Relaxed surfaces of Ta2N3 (Pnma)

Miller indices refer to the conventional cell with roughly a = 8.2 Å, b = 3.0 Å, c = 8.1 Å. A slab's termination, or an adsorbate's site, needn't be the most stable one. Unless it was free, the lattice is the bulk crystal's, which may come from another functional.

A (100) slab with H added as an adsorbate (HN48Ta32), relaxed in RPBE with the first 40 atoms held:
81
Lattice="6.0212 0 0 0 8.2348 0 0 0 30.9226" pbc="T T F"
N 0.753 3.177 5.599
N 3.763 3.177 5.599
Ta 2.258 3.983 6.46
Ta 5.269 3.983 6.46
N 0.753 5.621 6.973
N 3.763 5.621 6.973
N 2.258 0.368 7.08
N 5.269 0.368 7.08
Ta 2.258 6.752 7.89
Ta 5.269 6.752 7.89
Ta 0.753 1.303 8.122
Ta 3.763 1.303 8.122
N 2.258 3.028 8.237
N 5.269 3.028 8.237
N 0.753 7.682 9.108
N 3.763 7.682 9.108
N 2.258 5.444 9.612
N 5.269 5.444 9.612
Ta 0.753 3.958 9.694
Ta 3.763 3.958 9.694
N 0.753 1.684 10.259
N 3.763 1.684 10.259
Ta 2.258 0.15 10.559
Ta 5.269 0.15 10.559
N 2.258 3.647 11.204
N 5.269 3.647 11.204
N 0.753 7.155 11.701
N 3.763 7.155 11.701
Ta 2.258 5.642 11.922
Ta 5.269 5.642 11.922
Ta 0.753 2.536 12.372
Ta 3.763 2.536 12.372
N 2.258 0.999 12.557
N 5.269 0.999 12.557
N 0.753 4.481 13.146
N 3.763 4.481 13.146
Ta 0.753 8.137 13.758
Ta 3.763 8.137 13.758
N 2.258 6.563 13.914
N 5.269 6.563 13.914
N 0.753 2.429 14.506
N 3.763 2.43 14.507
Ta 2.258 4.003 14.675
Ta 5.268 4.003 14.675
N 2.258 0.35 15.272
N 5.268 0.35 15.272
N 0.753 5.102 15.874
N 3.763 5.104 15.868
Ta 2.257 6.635 16.037
Ta 5.27 6.635 16.037
Ta 0.753 1.522 16.493
Ta 3.763 1.51 16.515
N 2.258 3.037 16.738
N 5.269 3.037 16.738
N 3.763 7.736 17.199
N 0.753 7.753 17.203
Ta 0.753 4.273 17.924
Ta 3.763 4.256 17.9
N 2.256 5.785 18.159
N 5.27 5.785 18.159
Ta 2.266 8.057 18.693
Ta 5.261 8.057 18.693
N 0.753 1.331 18.786
N 3.763 1.31 18.789
N 2.256 3.557 19.361
N 5.271 3.557 19.361
N 0.753 7.135 20.133
N 3.763 7.126 20.124
Ta 2.275 5.448 20.301
Ta 5.251 5.448 20.301
Ta 0.753 2.474 20.485
Ta 3.763 2.684 20.572
N 0.753 4.416 21.421
N 3.763 4.452 21.42
N 2.251 1.432 21.469
N 5.275 1.432 21.469
Ta 0.753 8.009 21.918
Ta 3.763 8.029 21.901
H 0.753 4.49 22.443
N 2.268 7.107 22.683
N 5.259 7.107 22.683

A (100) slab with H added as an adsorbate (HN48Ta32), relaxed in RPBE with the first 40 atoms held:
81
Lattice="6.0212 0 0 0 8.2348 0 0 0 30.9226" pbc="T T F"
N 0.753 3.177 5.599
N 3.763 3.177 5.599
Ta 2.258 3.983 6.46
Ta 5.269 3.983 6.46
N 0.753 5.621 6.973
N 3.763 5.621 6.973
N 2.258 0.368 7.08
N 5.269 0.368 7.08
Ta 2.258 6.752 7.89
Ta 5.269 6.752 7.89
Ta 0.753 1.303 8.122
Ta 3.763 1.303 8.122
N 2.258 3.028 8.237
N 5.269 3.028 8.237
N 0.753 7.682 9.108
N 3.763 7.682 9.108
N 2.258 5.444 9.612
N 5.269 5.444 9.612
Ta 0.753 3.958 9.694
Ta 3.763 3.958 9.694
N 0.753 1.684 10.259
N 3.763 1.684 10.259
Ta 2.258 0.15 10.559
Ta 5.269 0.15 10.559
N 2.258 3.647 11.204
N 5.269 3.647 11.204
N 0.753 7.155 11.701
N 3.763 7.155 11.701
Ta 2.258 5.642 11.922
Ta 5.269 5.642 11.922
Ta 0.753 2.536 12.372
Ta 3.763 2.536 12.372
N 2.258 0.999 12.557
N 5.269 0.999 12.557
N 0.753 4.481 13.146
N 3.763 4.481 13.146
Ta 0.753 8.137 13.758
Ta 3.763 8.137 13.758
N 2.258 6.563 13.914
N 5.269 6.563 13.914
N 0.752 2.441 14.508
N 3.764 2.441 14.508
Ta 2.258 4.014 14.667
Ta 5.269 4.019 14.668
N 2.258 0.36 15.276
N 5.269 0.361 15.274
N 0.755 5.116 15.866
N 3.761 5.116 15.866
Ta 2.258 6.65 16.044
Ta 5.269 6.653 16.049
Ta 0.748 1.523 16.503
Ta 3.768 1.523 16.503
N 2.258 3.036 16.724
N 5.269 3.041 16.722
N 0.752 7.763 17.215
N 3.764 7.763 17.215
Ta 0.756 4.271 17.869
Ta 3.759 4.271 17.869
N 2.258 5.811 18.174
N 5.269 5.811 18.156
Ta 2.258 8.051 18.71
Ta 5.269 8.074 18.733
N 0.761 1.315 18.818
N 3.755 1.315 18.818
N 2.258 3.579 19.314
N 5.269 3.565 19.297
N 0.726 7.145 20.209
N 3.789 7.145 20.209
Ta 2.258 5.416 20.323
Ta 5.269 5.394 20.283
Ta 0.748 2.618 20.517
Ta 3.768 2.618 20.517
N 5.269 1.432 21.426
N 0.739 4.47 21.354
N 3.777 4.47 21.354
N 2.258 1.459 21.518
Ta 0.802 8.165 21.933
Ta 3.714 8.165 21.933
N 2.258 7.17 22.72
N 5.269 7.5 23.049
H 5.269 6.754 23.746
